Relaxed structures: P-3m1 Ta2C(10-10) on 4H SiC(10-10)

2 cells of Ta2C(10-10) on 1 of SiC(10-10), with [1-210] along [1-210]; the film is strained by +1.9% and −0.9% in the plane and −0.5% along its normal. The learned potential PET-MAD placed the film on the substrate, for up to three pairs of terminations. DFT then relaxed up to 6 Å on each side of the interface, with the rest of the substrate held and the rest of the film rigid, and the same atoms of each slab alone.

The interface (38 C, 28 Si and 20 Ta atoms), relaxed in r2SCAN+rVV10:
86
Lattice="3.074 0 0 0 10.0628 0 0 0 44.8" pbc="T T F"
C 1.536 0.694 6.804
Si 1.536 2.399 6.866
C 3.072 3.258 7.423
Si 3.072 9.985 7.414
Si 3.072 5.066 7.72
C 3.071 8.194 7.651
Si 1.535 7.62 8.385
C 1.536 5.689 8.457
C 3.073 0.627 9.331
Si 0 2.467 9.366
Si 1.536 0.002 10.202
C 1.536 3.169 10.19
C 1.536 8.179 10.239
Si 1.537 5.047 10.262
C 3.073 5.664 11.107
Si 0 7.579 11.1
C 1.537 0.625 11.996
Si 1.537 2.516 11.996
Si 0 0.001 12.883
C 0 3.147 12.883
Si 0 5.033 12.883
C 0 8.178 12.883
C 1.537 5.656 13.771
Si 1.537 7.548 13.771
C 0 0.625 14.658
Si 0 2.516 14.658
Si 1.537 0.001 15.545
C 1.537 3.147 15.545
Si 1.537 5.033 15.545
C 1.537 8.178 15.545
C 0 5.656 16.433
Si 0 7.548 16.433
C 1.537 0.625 17.32
Si 1.537 2.516 17.32
Si 0 0.001 18.207
C 0 3.147 18.207
Si 0 5.033 18.207
C 0 8.178 18.207
C 1.537 5.656 19.095
Si 1.537 7.548 19.095
C 0 0.619 19.994
Si 0 2.511 19.993
Si 1.537 5.005 20.844
Si 1.537 0.01 20.893
C 1.537 3.126 20.883
C 1.537 8.187 20.877
C 0 5.673 21.711
Si 0.001 7.555 21.741
C 1.537 0.596 22.69
Si 1.538 2.497 22.709
Si 0.001 4.931 23.402
C 0.001 3.118 23.518
Si 0 0.034 23.626
C 0.001 8.093 23.557
Si 1.538 7.31 24.334
C 1.538 5.412 24.462
Ta 0.001 3.777 25.74
Ta 0.001 8.766 25.872
Ta 1.538 1.137 26.566
Ta 1.538 6.173 26.691
C 0.001 2.41 27.446
C 0.001 7.448 27.585
Ta 1.538 3.68 28.39
Ta 1.538 8.754 28.448
Ta 0.001 1.184 29.292
Ta 0.001 6.19 29.348
C 1.538 2.441 30.206
C 1.538 7.473 30.226
Ta 0.001 3.723 31.109
Ta 0.001 8.754 31.109
Ta 1.537 1.155 32.001
Ta 1.537 6.186 32.001
C 0.001 2.438 32.892
C 0.001 7.469 32.892
Ta 1.538 3.712 33.793
Ta 1.538 8.744 33.793
Ta 0 1.149 34.634
Ta 0 6.18 34.634
C 1.538 2.427 35.574
C 1.538 7.458 35.574
Ta 0.001 3.65 36.524
Ta 0.001 8.681 36.524
Ta 1.537 1.217 37.346
Ta 1.537 6.248 37.346
C 0.001 2.299 38.077
C 0.001 7.33 38.077

The strained slab of P-3m1 Ta2C(10-10) alone (10 C and 20 Ta atoms), relaxed in r2SCAN+rVV10:
30
Lattice="3.074 0 0 0 10.0628 0 0 0 25.6" pbc="T T F"
Ta 0.004 3.613 6.673
Ta 0.004 8.645 6.673
Ta 1.541 0.977 7.482
Ta 1.541 6.008 7.482
C 0.004 2.292 8.338
C 0.004 7.324 8.338
Ta 1.541 3.583 9.248
Ta 1.541 8.614 9.248
Ta 0.004 1.062 10.145
Ta 0.004 6.093 10.145
C 1.541 2.328 11.047
C 1.541 7.359 11.047
Ta 0.004 3.608 11.935
Ta 0.004 8.64 11.935
Ta 1.54 1.04 12.826
Ta 1.54 6.072 12.826
C 0.004 2.323 13.717
C 0.004 7.355 13.717
Ta 1.541 3.598 14.619
Ta 1.541 8.629 14.619
Ta 0.004 1.034 15.46
Ta 0.004 6.065 15.46
C 1.541 2.312 16.4
C 1.541 7.343 16.4
Ta 0.004 3.535 17.349
Ta 0.004 8.567 17.349
Ta 1.54 1.102 18.171
Ta 1.54 6.134 18.171
C 0.004 2.185 18.902
C 0.004 7.216 18.902

The interface (38 C, 28 Si and 20 Ta atoms), relaxed in r2SCAN+rVV10:
86
Lattice="3.074 0 0 0 10.0628 0 0 0 44.8" pbc="T T F"
C 1.536 0.694 7.059
Si 1.536 2.399 7.12
C 3.072 3.258 7.677
Si 3.072 9.985 7.668
C 3.071 8.194 7.905
Si 3.072 5.066 7.974
Si 1.535 7.62 8.639
C 1.536 5.689 8.711
C 3.073 0.627 9.585
Si 0 2.467 9.62
C 1.536 3.169 10.444
Si 1.536 0.002 10.456
Si 1.537 5.047 10.516
C 1.536 8.179 10.493
C 3.073 5.664 11.361
Si 0 7.579 11.354
C 1.537 0.625 12.25
Si 1.537 2.516 12.25
Si 0 0.001 13.137
C 0 3.147 13.137
Si 0 5.033 13.137
C 0 8.178 13.137
C 1.537 5.656 14.025
Si 1.537 7.548 14.025
C 0 0.625 14.912
Si 0 2.516 14.912
Si 1.537 0.001 15.799
C 1.537 3.147 15.799
Si 1.537 5.033 15.799
C 1.537 8.178 15.799
C 0 5.656 16.687
Si 0 7.548 16.687
C 1.537 0.625 17.574
Si 1.537 2.516 17.574
Si 0 0.001 18.462
C 0 3.147 18.462
Si 0 5.033 18.462
C 0 8.178 18.462
C 1.537 5.656 19.349
Si 1.537 7.548 19.349
Si 0 2.512 20.249
C 0 0.619 20.257
C 1.537 3.131 21.138
Si 1.537 5.019 21.082
Si 1.537 0.007 21.163
C 1.538 8.189 21.151
C 0 5.682 21.916
Si 0.001 7.558 22.025
C 1.538 0.59 22.962
Si 1.538 2.485 22.96
Si 0 4.918 23.583
C 0.001 3.109 23.779
Si 0.001 0.072 23.909
C 0.001 8.147 23.88
C 1.537 5.459 24.476
Si 1.538 7.321 24.647
C 1.537 4.448 25.576
C 0.001 0.701 25.684
Ta 0 3.116 26.113
Ta 0.001 8.517 26.359
Ta 1.537 5.808 27.113
Ta 1.538 0.803 27.223
C 0 4.536 28.029
C 0.001 9.58 28.197
Ta 1.537 3.276 28.925
Ta 1.538 8.269 28.975
Ta 0 0.763 29.895
Ta 0 5.785 29.868
C 1.537 4.516 30.773
C 1.537 9.548 30.773
Ta 0.001 3.231 31.664
Ta 0.001 8.263 31.664
Ta 1.537 0.768 32.556
Ta 1.537 5.8 32.556
C 0.003 4.515 33.449
C 0.003 9.546 33.449
Ta 1.541 3.249 34.322
Ta 1.541 8.28 34.322
Ta 0.002 0.743 35.249
Ta 0.002 5.775 35.249
C 1.541 4.484 36.123
C 1.541 9.516 36.123
Ta 0.006 3.188 36.987
Ta 0.006 8.219 36.987
Ta 1.538 0.766 37.792
Ta 1.538 5.798 37.792

The strained slab of P-3m1 Ta2C(10-10) alone (10 C and 20 Ta atoms), relaxed in r2SCAN+rVV10:
30
Lattice="3.074 0 0 0 10.0628 0 0 0 25.6" pbc="T T F"
C 1.537 4.502 6.674
C 1.537 9.533 6.674
Ta 0 3.388 7.382
Ta 0 8.419 7.382
Ta 1.537 0.772 8.242
Ta 1.537 5.804 8.242
C 0 4.583 9.184
C 0 9.614 9.184
Ta 1.537 3.291 10.096
Ta 1.537 8.322 10.096
Ta 0 0.797 10.985
Ta 0 5.828 10.985
C 1.537 4.552 11.883
C 1.537 9.583 11.883
Ta 0.001 3.267 12.774
Ta 0.001 8.298 12.774
Ta 1.537 0.804 13.666
Ta 1.537 5.835 13.666
C 0.003 4.551 14.559
C 0.003 9.582 14.559
Ta 1.54 3.285 15.432
Ta 1.54 8.316 15.432
Ta 0.002 0.779 16.358
Ta 0.002 5.81 16.358
C 1.54 4.52 17.233
C 1.54 9.551 17.233
Ta 0.005 3.224 18.096
Ta 0.005 8.255 18.096
Ta 1.538 0.802 18.902
Ta 1.538 5.833 18.902

The interface (38 C, 28 Si and 20 Ta atoms), relaxed in r2SCAN+rVV10:
86
Lattice="3.074 0 0 0 10.0628 0 0 0 44.8" pbc="T T F"
C 1.536 0.694 6.872
Si 1.536 2.399 6.933
C 3.072 3.258 7.49
Si 3.072 9.985 7.481
C 3.071 8.194 7.718
Si 3.072 5.066 7.787
C 1.536 5.689 8.524
Si 1.535 7.62 8.452
C 3.073 0.627 9.398
Si 0 2.467 9.433
Si 1.536 0.002 10.269
C 1.536 3.169 10.257
Si 1.537 5.047 10.329
C 1.536 8.179 10.306
C 3.073 5.664 11.174
Si 0 7.579 11.167
C 1.537 0.625 12.063
Si 1.537 2.516 12.063
Si 0 0.001 12.95
C 0 3.147 12.95
Si 0 5.033 12.95
C 0 8.178 12.95
C 1.537 5.656 13.838
Si 1.537 7.548 13.838
C 0 0.625 14.725
Si 0 2.516 14.725
Si 1.537 0.001 15.612
C 1.537 3.147 15.612
Si 1.537 5.033 15.612
C 1.537 8.178 15.612
C 0 5.656 16.5
Si 0 7.548 16.5
C 1.537 0.625 17.387
Si 1.537 2.516 17.387
Si 0 0.001 18.274
C 0 3.147 18.274
Si 0 5.033 18.274
C 0 8.178 18.274
C 1.537 5.656 19.162
Si 1.537 7.548 19.162
C 0 0.618 20.053
Si 0 2.511 20.061
Si 1.538 5.011 20.897
Si 1.537 0.011 20.955
C 1.537 3.13 20.951
C 1.538 8.189 20.972
C 0.001 5.684 21.737
Si 0.001 7.561 21.854
C 1.537 0.605 22.732
Si 1.538 2.509 22.782
Si 0.001 4.965 23.413
C 0.001 3.143 23.595
Si 0 0.063 23.68
C 0.002 8.041 23.722
C 1.538 5.417 24.467
Si 1.539 7.262 24.536
Ta 0.002 3.908 25.739
Ta 0.003 8.998 25.945
C 1.539 2.679 26.52
C 1.54 7.639 26.566
Ta 0.002 1.476 27.395
Ta 0.003 6.459 27.525
Ta 1.539 3.978 28.416
Ta 1.54 9 28.439
C 0.002 2.666 29.262
C 0.003 7.677 29.301
Ta 1.539 1.391 30.142
Ta 1.54 6.412 30.183
Ta 0.003 3.916 31.086
Ta 0.003 8.948 31.086
C 1.54 2.633 31.977
C 1.54 7.664 31.977
Ta 0.004 1.348 32.868
Ta 0.004 6.379 32.868
Ta 1.539 3.888 33.792
Ta 1.539 8.919 33.792
C 0.004 2.623 34.678
C 0.004 7.655 34.678
Ta 1.54 1.283 35.483
Ta 1.54 6.314 35.483
Ta 0.005 3.791 36.512
Ta 0.005 8.822 36.512
C 1.545 2.534 37.412
C 1.545 7.566 37.412
Ta 0.009 1.25 37.962
Ta 0.009 6.282 37.962

The strained slab of P-3m1 Ta2C(10-10) alone (10 C and 20 Ta atoms), relaxed in r2SCAN+rVV10:
30
Lattice="3.074 0 0 0 10.0628 0 0 0 25.6" pbc="T T F"
Ta 0.279 4.141 6.8
Ta 2.806 9.173 6.8
C 1.794 2.797 7.313
C 1.291 7.828 7.314
Ta 0.231 1.567 8.219
Ta 2.855 6.599 8.22
Ta 1.633 4.037 9.275
Ta 1.452 9.069 9.275
C 0.094 2.703 10.105
C 2.991 7.735 10.105
Ta 1.623 1.436 10.97
Ta 1.462 6.468 10.97
Ta 0.005 3.964 11.909
Ta 0.005 8.996 11.909
C 1.543 2.681 12.8
C 1.543 7.712 12.8
Ta 0.006 1.396 13.691
Ta 0.006 6.427 13.691
Ta 1.542 3.936 14.615
Ta 1.542 8.967 14.615
C 0.007 2.672 15.501
C 0.007 7.703 15.501
Ta 1.543 1.331 16.306
Ta 1.543 6.362 16.306
Ta 0.008 3.839 17.335
Ta 0.008 8.87 17.335
C 1.548 2.583 18.235
C 1.548 7.614 18.235
Ta 0.012 1.299 18.785
Ta 0.012 6.33 18.785
